Relaxed structures: P4mm BaTiO3(100) on R-3m Ba3P2O8(0001)

5 cells of BaTiO3(100) on 3 of Ba3P2O8(0001), with [011] along [1-210]; the film is strained by +2.4% and −1.8% in the plane and +0.3% along its normal. The learned potential PET-MAD placed the film on the substrate, for up to three pairs of terminations. DFT then relaxed up to 6 Å on each side of the interface, with the rest of the substrate held and the rest of the film rigid, and the same atoms of each slab alone.

The interface (52 Ba, 147 O, 18 P and 25 Ti atoms), relaxed in r2SCAN+rVV10:
242
Lattice="5.575 0 0 -2.7875 14.4844 0 0 0 53.76" pbc="T T F"
Ba 0.001 -0.001 7.182
Ba 2.788 4.827 7.182
Ba 0.001 9.655 7.182
O 2.78 0.162 7.609
O 1.535 2.341 7.615
O 4.044 2.331 7.617
O -0.008 4.99 7.609
O -1.253 7.17 7.615
O 1.256 7.159 7.617
O 2.78 9.818 7.609
O -1.531 11.987 7.617
O 1.535 11.998 7.615
P 2.786 1.609 8.152
P -0.002 6.437 8.152
P 2.786 11.265 8.152
O 2.785 1.602 9.695
Ba 0.001 3.222 9.652
O 2.788 4.827 9.707
O -0.003 6.43 9.695
Ba 2.788 8.05 9.652
O 0.001 9.655 9.707
O 2.785 11.258 9.695
Ba 0.001 12.879 9.652
O -2.787 14.483 9.707
P 0 0 11.247
P 2.788 4.828 11.247
P 0 9.656 11.247
O 0 1.455 11.768
O 1.528 4.101 11.768
O 4.047 4.101 11.768
O 2.787 6.283 11.768
O -1.26 8.929 11.768
O 1.26 8.929 11.768
O 0 11.111 11.768
O -1.528 13.757 11.768
O 1.528 13.757 11.768
Ba 2.787 1.609 12.309
Ba 0 6.438 12.309
Ba 2.787 11.266 12.309
Ba 0 3.219 14.034
Ba 2.787 8.047 14.034
Ba 0 12.875 14.034
O 1.26 0.727 14.574
O 4.315 0.727 14.574
O 2.787 3.373 14.574
O 1.528 5.556 14.574
O 4.047 5.556 14.574
O 0 8.201 14.574
O -1.26 10.384 14.574
O 1.26 10.384 14.574
O 2.787 13.03 14.574
P 0 0 15.105
P 2.787 4.828 15.105
P 0 9.656 15.105
O 0 0 16.639
O 2.787 4.828 16.639
O 0 9.656 16.639
Ba 2.787 1.609 16.655
O 0 3.219 16.671
Ba 0 6.438 16.655
O 2.787 8.047 16.671
Ba 2.787 11.266 16.655
O 0 12.875 16.671
P 0 3.219 18.206
P 2.787 8.047 18.206
P 0 12.875 18.206
O 1.26 2.491 18.736
O 4.315 2.491 18.736
O 0 4.673 18.736
O 1.528 7.319 18.736
O 4.047 7.319 18.736
O 2.787 9.502 18.736
O -1.26 12.148 18.736
O 1.26 12.148 18.736
O 0 14.33 18.736
Ba 0 0 19.276
Ba 2.787 4.828 19.276
Ba 0 9.656 19.276
Ba 2.787 1.609 21.002
Ba 0 6.438 21.002
Ba 2.787 11.266 21.002
O 1.269 3.905 21.426
O 0.027 1.703 21.541
O 4.314 3.879 21.535
O 1.522 8.854 21.477
O -0.032 11.408 21.54
O -1.284 13.614 21.535
O 2.773 6.659 21.56
O -1.533 8.854 21.585
O 1.243 13.568 21.698
P 0.032 3.18 22.027
P 2.761 8.122 22.069
P -0.062 12.848 22.124
O 0.145 3.212 23.548
O -0.144 6.523 23.49
Ba 2.721 4.816 23.6
O 2.666 8.202 23.596
O -0.241 12.764 23.641
Ba 0.081 9.665 23.744
Ba -2.703 14.453 23.78
O 3.259 1.29 24.039
O 2.35 11.702 24.597
P -0.121 6.453 25.03
P 2.769 1.649 25.461
O 1.137 5.689 25.487
O 4.207 5.718 25.549
O 2.67 3.164 25.638
O -0.098 7.864 25.632
O 1.444 0.95 25.76
O -1.351 10.395 25.768
P 2.994 11.247 25.921
Ba -0.094 3.392 26.195
Ba 2.577 7.804 26.257
Ba 0.4 12.94 26.323
O 3.86 1.133 26.504
O 1.855 10.459 26.687
O -2.227 12.557 26.717
O 0.219 5.497 28.54
Ti 3.956 1.398 28.641
O 2.592 2.744 28.633
O -0.035 11.359 28.645
O -0.361 14.176 28.604
O -0.284 2.542 28.657
O 3.026 5.639 28.724
O 0.37 8.433 28.665
O 3.236 8.353 28.689
Ti 1.302 10.229 28.686
Ti -1.818 13.057 28.743
O 2.44 14.265 28.744
Ti 1.712 4.455 28.866
Ti -1 7.184 28.879
O 2.676 11.423 29.009
Ba 1.25 1.359 30.581
O 3.974 1.293 30.665
Ba 4.333 4.206 30.657
O 1.493 4.254 30.685
O -1.107 7.04 30.704
Ba 1.638 7.228 30.684
O 1.35 9.948 30.727
Ba -1.417 10.081 30.652
O -1.543 12.946 30.721
Ba 1.169 12.975 30.677
O -0.066 2.698 32.63
Ti 4.117 1.451 32.661
O 2.763 2.748 32.704
Ti 1.466 4.362 32.737
O 0.074 5.604 32.718
O 2.823 5.601 32.684
Ti -1.29 7.254 32.748
O 0.052 8.495 32.739
O 2.91 8.482 32.654
Ti 1.363 10.184 32.659
O -0.008 11.405 32.674
O 2.744 11.425 32.696
Ti -1.496 13.079 32.674
O -0.109 14.333 32.706
O 2.714 14.326 32.685
O 4.173 1.296 34.672
Ba 1.395 1.387 34.674
O 1.386 4.192 34.672
Ba 4.183 4.284 34.674
O 4.173 7.089 34.672
Ba 1.395 7.181 34.674
O 1.386 9.986 34.672
Ba -1.392 10.078 34.674
O -1.402 12.883 34.672
Ba 1.395 12.975 34.674
Ti 4.183 1.479 36.67
O -0.027 2.707 36.666
O 2.806 2.719 36.667
Ti 1.395 4.376 36.67
O 0.018 5.616 36.667
O 2.76 5.604 36.666
Ti -1.392 7.273 36.67
O -0.027 8.501 36.666
O 2.806 8.513 36.667
Ti 1.395 10.17 36.67
O 0.018 11.41 36.667
O 2.76 11.398 36.666
Ti -1.392 13.067 36.67
O -0.027 14.294 36.666
O 2.806 14.307 36.667
O 4.173 1.296 38.658
Ba 1.395 1.387 38.661
O 1.386 4.192 38.658
Ba 4.183 4.284 38.661
O 4.173 7.089 38.658
Ba 1.395 7.181 38.661
O 1.386 9.986 38.658
Ba -1.392 10.078 38.661
O -1.402 12.883 38.658
Ba 1.395 12.975 38.661
Ti 4.183 1.479 40.657
O -0.027 2.707 40.653
O 2.806 2.719 40.654
Ti 1.395 4.376 40.657
O 0.018 5.616 40.654
O 2.76 5.604 40.653
Ti -1.392 7.273 40.657
O -0.027 8.501 40.653
O 2.806 8.513 40.654
Ti 1.395 10.17 40.657
O 0.018 11.41 40.654
O 2.76 11.398 40.653
Ti -1.392 13.067 40.657
O -0.027 14.294 40.653
O 2.806 14.307 40.654
O 4.176 1.295 42.624
Ba 1.393 1.384 42.619
O 1.388 4.192 42.624
Ba 4.18 4.281 42.619
O 4.176 7.089 42.624
Ba 1.393 7.178 42.619
O 1.388 9.986 42.624
Ba -1.395 10.075 42.619
O -1.399 12.883 42.624
Ba 1.393 12.972 42.619
Ti 4.179 1.438 44.668
O -0.022 2.748 44.652
O 2.8 2.747 44.653
Ti 1.391 4.335 44.668
O 0.013 5.644 44.653
O 2.766 5.645 44.652
Ti 4.179 7.232 44.668
O -0.022 8.542 44.652
O 2.8 8.541 44.653
Ti 1.391 10.129 44.668
O 0.013 11.438 44.653
O 2.766 11.439 44.652
Ti -1.396 13.026 44.668
O -0.022 14.335 44.652
O 2.8 14.335 44.653
Ba 1.393 1.397 46.513
Ba 4.181 4.294 46.513
Ba 1.393 7.191 46.513
Ba -1.394 10.088 46.513
Ba 1.393 12.985 46.513
O 4.176 1.292 46.558
O 1.388 4.188 46.558
O 4.176 7.085 46.558
O 1.388 9.982 46.558
O -1.399 12.879 46.558

The strained slab of P4mm BaTiO3(100) alone (25 Ba, 75 O and 25 Ti atoms), relaxed in r2SCAN+rVV10:
125
Lattice="5.575 0 0 -2.7875 14.4844 0 0 0 32" pbc="T T F"
O -0.039 2.653 7.085
O 2.81 2.653 7.084
O 2.749 5.55 7.085
O 0.024 5.551 7.084
O -0.037 8.448 7.085
O 2.813 8.446 7.084
O 0.025 11.343 7.085
O 2.75 11.344 7.084
O -0.039 14.241 7.085
O 2.812 14.241 7.085
Ti 4.173 1.473 7.198
Ti 1.386 4.369 7.198
Ti 4.176 7.266 7.198
Ti 1.387 10.163 7.198
Ti -1.402 13.06 7.198
Ba 1.386 1.375 8.989
Ba 4.174 4.272 8.989
Ba 1.388 7.169 8.989
Ba -1.401 10.065 8.989
Ba 1.386 12.962 8.989
O 4.173 1.289 9.072
O 1.386 4.186 9.072
O 4.175 7.083 9.072
O 1.387 9.98 9.072
O -1.402 12.877 9.072
Ti 4.174 1.48 11.076
O -0.031 2.714 11.062
O 2.804 2.715 11.061
Ti 1.387 4.377 11.076
O 0.016 5.612 11.061
O 2.756 5.611 11.061
Ti -1.4 7.274 11.076
O -0.03 8.508 11.062
O 2.805 8.509 11.061
Ti 1.387 10.171 11.076
O 0.017 11.405 11.061
O 2.757 11.405 11.062
Ti -1.401 13.067 11.076
O -0.031 14.301 11.062
O 2.804 14.303 11.061
O 4.169 1.295 13.038
Ba 1.391 1.387 13.041
O 1.381 4.192 13.038
Ba 4.178 4.284 13.041
O 4.169 7.089 13.038
Ba 1.391 7.181 13.041
O 1.381 9.986 13.038
Ba -1.397 10.077 13.041
O -1.406 12.883 13.038
Ba 1.391 12.974 13.041
Ti 4.178 1.479 15.037
O -0.032 2.706 15.033
O 2.801 2.719 15.034
Ti 1.391 4.375 15.037
O 0.014 5.616 15.034
O 2.756 5.603 15.033
Ti -1.397 7.272 15.037
O -0.032 8.5 15.033
O 2.801 8.512 15.034
Ti 1.391 10.169 15.037
O 0.014 11.409 15.034
O 2.756 11.397 15.033
Ti -1.397 13.066 15.037
O -0.032 14.294 15.033
O 2.801 14.306 15.034
O 4.169 1.295 17.025
Ba 1.391 1.387 17.028
O 1.381 4.192 17.025
Ba 4.178 4.284 17.028
O 4.169 7.089 17.025
Ba 1.391 7.181 17.028
O 1.381 9.986 17.025
Ba -1.397 10.077 17.028
O -1.406 12.883 17.025
Ba 1.391 12.974 17.028
Ti 4.178 1.479 19.024
O -0.032 2.706 19.02
O 2.801 2.719 19.02
Ti 1.391 4.375 19.024
O 0.014 5.616 19.02
O 2.756 5.603 19.02
Ti -1.397 7.272 19.024
O -0.032 8.5 19.02
O 2.801 8.512 19.02
Ti 1.391 10.169 19.024
O 0.014 11.409 19.02
O 2.756 11.397 19.02
Ti -1.397 13.066 19.024
O -0.032 14.294 19.02
O 2.801 14.306 19.02
O 4.171 1.295 20.991
Ba 1.388 1.384 20.985
O 1.384 4.191 20.991
Ba 4.176 4.28 20.985
O 4.171 7.088 20.991
Ba 1.388 7.177 20.985
O 1.384 9.985 20.991
Ba -1.399 10.074 20.985
O -1.404 12.882 20.991
Ba 1.388 12.971 20.985
Ti 4.174 1.438 23.034
O -0.026 2.748 23.019
O 2.796 2.747 23.019
Ti 1.387 4.335 23.034
O 0.008 5.644 23.019
O 2.761 5.644 23.019
Ti 4.174 7.232 23.034
O -0.026 8.541 23.019
O 2.796 8.54 23.019
Ti 1.387 10.129 23.034
O 0.008 11.437 23.019
O 2.761 11.438 23.019
Ti -1.401 13.025 23.034
O -0.026 14.335 23.019
O 2.796 14.334 23.019
O 4.171 1.291 24.924
Ba 1.389 1.397 24.88
O 1.384 4.188 24.924
Ba 4.176 4.294 24.88
O 4.171 7.085 24.924
Ba 1.389 7.191 24.88
O 1.384 9.982 24.924
Ba -1.399 10.088 24.88
O -1.404 12.879 24.924
Ba 1.389 12.984 24.88

The interface (52 Ba, 147 O, 18 P and 25 Ti atoms), relaxed in r2SCAN+rVV10:
242
Lattice="5.575 0 0 -2.7875 14.4844 0 0 0 53.76" pbc="T T F"
Ba 0.001 -0.001 7.154
Ba 2.788 4.827 7.154
Ba 0.001 9.655 7.154
O 2.78 0.162 7.581
O 1.535 2.341 7.587
O 4.044 2.331 7.589
O -0.008 4.99 7.581
O -1.253 7.17 7.587
O 1.256 7.159 7.589
O 2.78 9.818 7.581
O -1.531 11.987 7.589
O 1.535 11.998 7.587
P 2.786 1.609 8.124
P -0.002 6.437 8.124
P 2.786 11.265 8.124
Ba 0.001 3.222 9.625
Ba 2.788 8.05 9.625
Ba 0.001 12.879 9.625
O 2.785 1.602 9.667
O 2.788 4.827 9.679
O -0.003 6.43 9.667
O 0.001 9.655 9.679
O 2.785 11.258 9.667
O -2.787 14.483 9.679
P 0 0 11.219
P 2.788 4.828 11.219
P 0 9.656 11.219
O 0 1.455 11.741
O 1.528 4.101 11.741
O 4.047 4.101 11.741
O 2.787 6.283 11.741
O -1.26 8.929 11.741
O 1.26 8.929 11.741
O 0 11.111 11.741
O -1.528 13.757 11.741
O 1.528 13.757 11.741
Ba 2.787 1.609 12.281
Ba 0 6.438 12.281
Ba 2.787 11.266 12.281
Ba 0 3.219 14.006
Ba 2.787 8.047 14.006
Ba 0 12.875 14.006
O 1.26 0.727 14.547
O 4.315 0.727 14.547
O 2.787 3.373 14.547
O 1.528 5.556 14.547
O 4.047 5.556 14.547
O 0 8.201 14.547
O -1.26 10.384 14.547
O 1.26 10.384 14.547
O 2.787 13.03 14.547
P 0 0 15.077
P 2.787 4.828 15.077
P 0 9.656 15.077
O 0 0 16.611
Ba 2.787 1.609 16.627
O 0 3.219 16.643
O 2.787 4.828 16.611
Ba 0 6.438 16.627
O 2.787 8.047 16.643
O 0 9.656 16.611
Ba 2.787 11.266 16.627
O 0 12.875 16.643
P 0 3.219 18.178
P 2.787 8.047 18.178
P 0 12.875 18.178
O 1.26 2.491 18.708
O 4.315 2.491 18.708
O 0 4.673 18.708
O 1.528 7.319 18.708
O 4.047 7.319 18.708
O 2.787 9.502 18.708
O -1.26 12.148 18.708
O 1.26 12.148 18.708
O 0 14.33 18.708
Ba 0 0 19.248
Ba 2.787 4.828 19.248
Ba 0 9.656 19.248
Ba 2.787 1.609 20.974
Ba 0 6.438 20.974
Ba 2.787 11.266 20.974
O 0.004 1.75 21.529
O 1.278 3.936 21.537
O 4.329 3.945 21.464
O 2.794 6.589 21.524
O -1.514 8.778 21.468
O 1.532 8.779 21.494
O -0.013 11.418 21.54
O -1.287 13.601 21.516
O 1.238 13.609 21.487
P -0.001 3.215 22.029
P 2.802 8.058 22.011
P -0.018 12.884 22.037
O 2.824 8.106 23.545
O 2.769 1.66 23.642
O -0.062 3.244 23.565
Ba 2.877 4.783 23.633
O -0.025 6.499 23.634
Ba 0.02 9.628 23.639
O 0.004 12.926 23.573
Ba 2.695 14.434 23.644
O 2.81 11.37 23.652
P 2.713 1.606 25.178
P 0.142 6.433 25.166
P 2.721 11.28 25.189
O 1.411 5.69 25.582
O 1.495 10.482 25.638
O 3.93 0.824 25.734
O 1.422 0.913 25.675
O -1.573 10.582 25.749
O 2.729 3.036 25.775
O -1.097 5.703 25.781
O 0.189 7.864 25.759
O 2.672 12.705 25.803
Ba -0.115 3.181 26.123
Ba 3.05 8.034 26.071
Ba -0.153 12.902 26.134
O 4.502 2.451 28.718
O -1.497 8.147 28.715
O -1.066 13.863 28.717
Ba 1.787 2.197 28.76
O 1.437 5.267 28.809
Ba 4.235 5.265 28.783
Ba -1.385 10.898 28.772
O 1.445 11.146 28.809
Ba 1.761 13.94 28.76
Ba 1.243 8.074 28.855
O 0.233 0.945 30.623
O 3.058 0.928 30.62
Ti 4.457 2.253 30.651
O 0.131 3.817 30.742
O 2.898 3.825 30.65
Ti 1.507 5.095 30.656
O 2.82 6.728 30.707
O -0.02 6.75 30.667
Ti -1.427 8.031 30.7
O 0.067 9.634 30.653
O 2.831 9.611 30.683
Ti 1.444 10.942 30.652
O 3.011 12.541 30.657
Ti -1.154 13.79 30.658
O 0.183 12.517 30.76
Ba 1.573 2.284 32.695
O 4.343 2.355 32.676
Ba 4.301 5.179 32.706
O 1.506 5.281 32.713
Ba 1.465 8.088 32.712
O -1.321 8.176 32.682
Ba -1.289 10.987 32.705
O 1.514 11.066 32.711
Ba 1.565 13.885 32.699
O -1.231 13.982 32.685
O 0.104 0.967 34.669
O 2.937 0.955 34.669
Ti 4.314 2.195 34.673
O 0.15 3.852 34.669
O 2.892 3.864 34.669
Ti 1.527 5.092 34.673
O 2.937 6.748 34.669
O 0.104 6.761 34.669
Ti -1.261 7.989 34.673
O 0.15 9.645 34.669
O 2.892 9.658 34.669
Ti 1.527 10.886 34.673
O 2.937 12.542 34.669
O 0.104 12.555 34.669
Ti -1.261 13.782 34.673
Ba 1.527 2.287 36.664
O 4.305 2.378 36.661
Ba 4.314 5.184 36.664
O 1.517 5.275 36.661
Ba 1.527 8.081 36.664
O -1.27 8.172 36.661
Ba -1.261 10.977 36.664
O 1.517 11.069 36.661
Ba 1.527 13.874 36.664
O -1.27 13.966 36.661
O 0.104 0.967 38.656
O 2.937 0.955 38.656
Ti 4.314 2.195 38.66
O 0.15 3.852 38.656
O 2.892 3.864 38.656
Ti 1.527 5.092 38.66
O 2.937 6.748 38.656
O 0.104 6.761 38.656
Ti -1.261 7.989 38.66
O 0.15 9.645 38.656
O 2.892 9.658 38.656
Ti 1.527 10.886 38.66
O 2.937 12.542 38.656
O 0.104 12.555 38.656
Ti -1.261 13.782 38.66
O 4.305 2.378 40.648
O 1.517 5.275 40.648
O -1.27 8.172 40.648
O 1.517 11.069 40.648
O -1.27 13.966 40.648
Ba 1.527 2.287 40.651
Ba 4.314 5.184 40.651
Ba 1.527 8.081 40.651
Ba -1.261 10.977 40.651
Ba 1.527 13.874 40.651
O 0.103 0.96 42.627
O 2.942 0.96 42.627
Ti 4.31 2.192 42.613
O 0.154 3.856 42.627
O 2.891 3.857 42.627
Ti 1.522 5.089 42.613
O 0.103 6.754 42.627
O 2.942 6.753 42.627
Ti -1.265 7.986 42.613
O 0.154 9.65 42.627
O 2.891 9.65 42.627
Ti 1.522 10.883 42.613
O 0.103 12.547 42.627
O 2.942 12.547 42.627
Ti -1.265 13.78 42.613
O 4.31 2.38 44.612
O 1.523 5.277 44.612
O -1.265 8.173 44.612
O 1.523 11.07 44.612
O -1.265 13.967 44.612
Ba 1.523 2.295 44.697
Ba 4.311 5.192 44.697
Ba 1.523 8.089 44.697
Ba -1.264 10.986 44.697
Ba 1.523 13.883 44.697
Ti 4.312 2.198 46.492
Ti 1.525 5.095 46.492
Ti -1.263 7.992 46.492
Ti 1.525 10.889 46.492
Ti -1.263 13.785 46.492
O 0.098 1.015 46.613
O 2.952 1.017 46.612
O 0.165 3.914 46.612
O 2.886 3.912 46.613
O 0.098 6.809 46.613
O 2.952 6.811 46.612
O 0.165 9.708 46.612
O 2.886 9.706 46.613
O 0.098 12.603 46.613
O 2.952 12.605 46.612

The strained slab of P4mm BaTiO3(100) alone (25 Ba, 75 O and 25 Ti atoms), relaxed in r2SCAN+rVV10:
125
Lattice="5.575 0 0 -2.7875 14.4844 0 0 0 32" pbc="T T F"
Ba 1.523 2.285 7.122
O 4.31 2.383 7.074
Ba 4.311 5.182 7.122
O 1.522 5.28 7.075
Ba 1.523 8.078 7.122
O -1.265 8.177 7.075
Ba -1.264 10.975 7.121
O 1.523 11.073 7.074
Ba 1.523 13.872 7.121
O -1.265 13.971 7.075
O 0.114 0.931 8.985
O 2.932 0.93 8.984
Ti 4.311 2.24 8.969
O 0.145 3.827 8.984
O 2.901 3.828 8.984
Ti 1.523 5.137 8.969
O 0.113 6.724 8.985
O 2.932 6.724 8.984
Ti -1.265 8.034 8.969
O 0.145 9.621 8.984
O 2.901 9.621 8.985
Ti 1.523 10.931 8.969
O 0.114 12.518 8.984
O 2.932 12.518 8.984
Ti -1.264 13.828 8.969
Ba 1.524 2.293 11.015
O 4.309 2.379 11.003
Ba 4.312 5.189 11.015
O 1.521 5.276 11.003
Ba 1.524 8.087 11.015
O -1.266 8.173 11.003
Ba -1.263 10.984 11.015
O 1.521 11.07 11.003
Ba 1.524 13.88 11.015
O -1.266 13.966 11.003
O 0.105 0.969 12.978
O 2.939 0.956 12.978
Ti 4.316 2.196 12.982
O 0.151 3.853 12.978
O 2.893 3.865 12.978
Ti 1.528 5.093 12.982
O 2.939 6.75 12.978
O 0.105 6.762 12.978
Ti -1.259 7.99 12.982
O 0.151 9.647 12.978
O 2.893 9.659 12.978
Ti 1.528 10.887 12.982
O 2.939 12.544 12.978
O 0.105 12.556 12.978
Ti -1.259 13.784 12.982
Ba 1.528 2.288 14.973
O 4.306 2.38 14.97
Ba 4.315 5.185 14.973
O 1.518 5.277 14.97
Ba 1.528 8.082 14.973
O -1.269 8.174 14.97
Ba -1.26 10.979 14.973
O 1.518 11.07 14.97
Ba 1.528 13.876 14.973
O -1.269 13.967 14.97
O 0.105 0.969 16.965
O 2.939 0.956 16.965
Ti 4.316 2.196 16.969
O 0.151 3.853 16.965
O 2.893 3.865 16.965
Ti 1.528 5.093 16.969
O 2.939 6.75 16.965
O 0.105 6.762 16.965
Ti -1.259 7.99 16.969
O 0.151 9.647 16.965
O 2.893 9.659 16.965
Ti 1.528 10.887 16.969
O 2.939 12.544 16.965
O 0.105 12.556 16.965
Ti -1.259 13.784 16.969
Ba 1.528 2.288 18.96
O 4.306 2.38 18.957
Ba 4.315 5.185 18.96
O 1.518 5.277 18.957
Ba 1.528 8.082 18.96
O -1.269 8.174 18.957
Ba -1.26 10.979 18.96
O 1.518 11.07 18.957
Ba 1.528 13.876 18.96
O -1.269 13.967 18.957
O 0.105 0.961 20.936
O 2.943 0.961 20.937
Ti 4.311 2.194 20.922
O 0.156 3.858 20.937
O 2.892 3.858 20.936
Ti 1.523 5.091 20.922
O 0.105 6.755 20.936
O 2.943 6.755 20.937
Ti -1.264 7.987 20.922
O 0.156 9.652 20.937
O 2.892 9.652 20.936
Ti 1.523 10.884 20.922
O 0.105 12.549 20.936
O 2.943 12.549 20.937
Ti -1.264 13.781 20.922
O 4.312 2.381 22.921
O 1.524 5.278 22.921
O -1.263 8.175 22.921
O 1.524 11.072 22.921
O -1.263 13.969 22.921
Ba 1.525 2.296 23.006
Ba 4.312 5.193 23.006
Ba 1.525 8.09 23.006
Ba -1.263 10.987 23.006
Ba 1.525 13.884 23.006
Ti 4.313 2.199 24.801
Ti 1.526 5.096 24.801
Ti -1.262 7.993 24.801
Ti 1.526 10.89 24.801
Ti -1.262 13.787 24.801
O 0.099 1.017 24.922
O 2.954 1.019 24.922
O 0.166 3.916 24.922
O 2.887 3.914 24.922
O 0.099 6.81 24.922
O 2.954 6.812 24.922
O 0.166 9.709 24.922
O 2.887 9.707 24.922
O 0.099 12.604 24.922
O 2.954 12.606 24.922
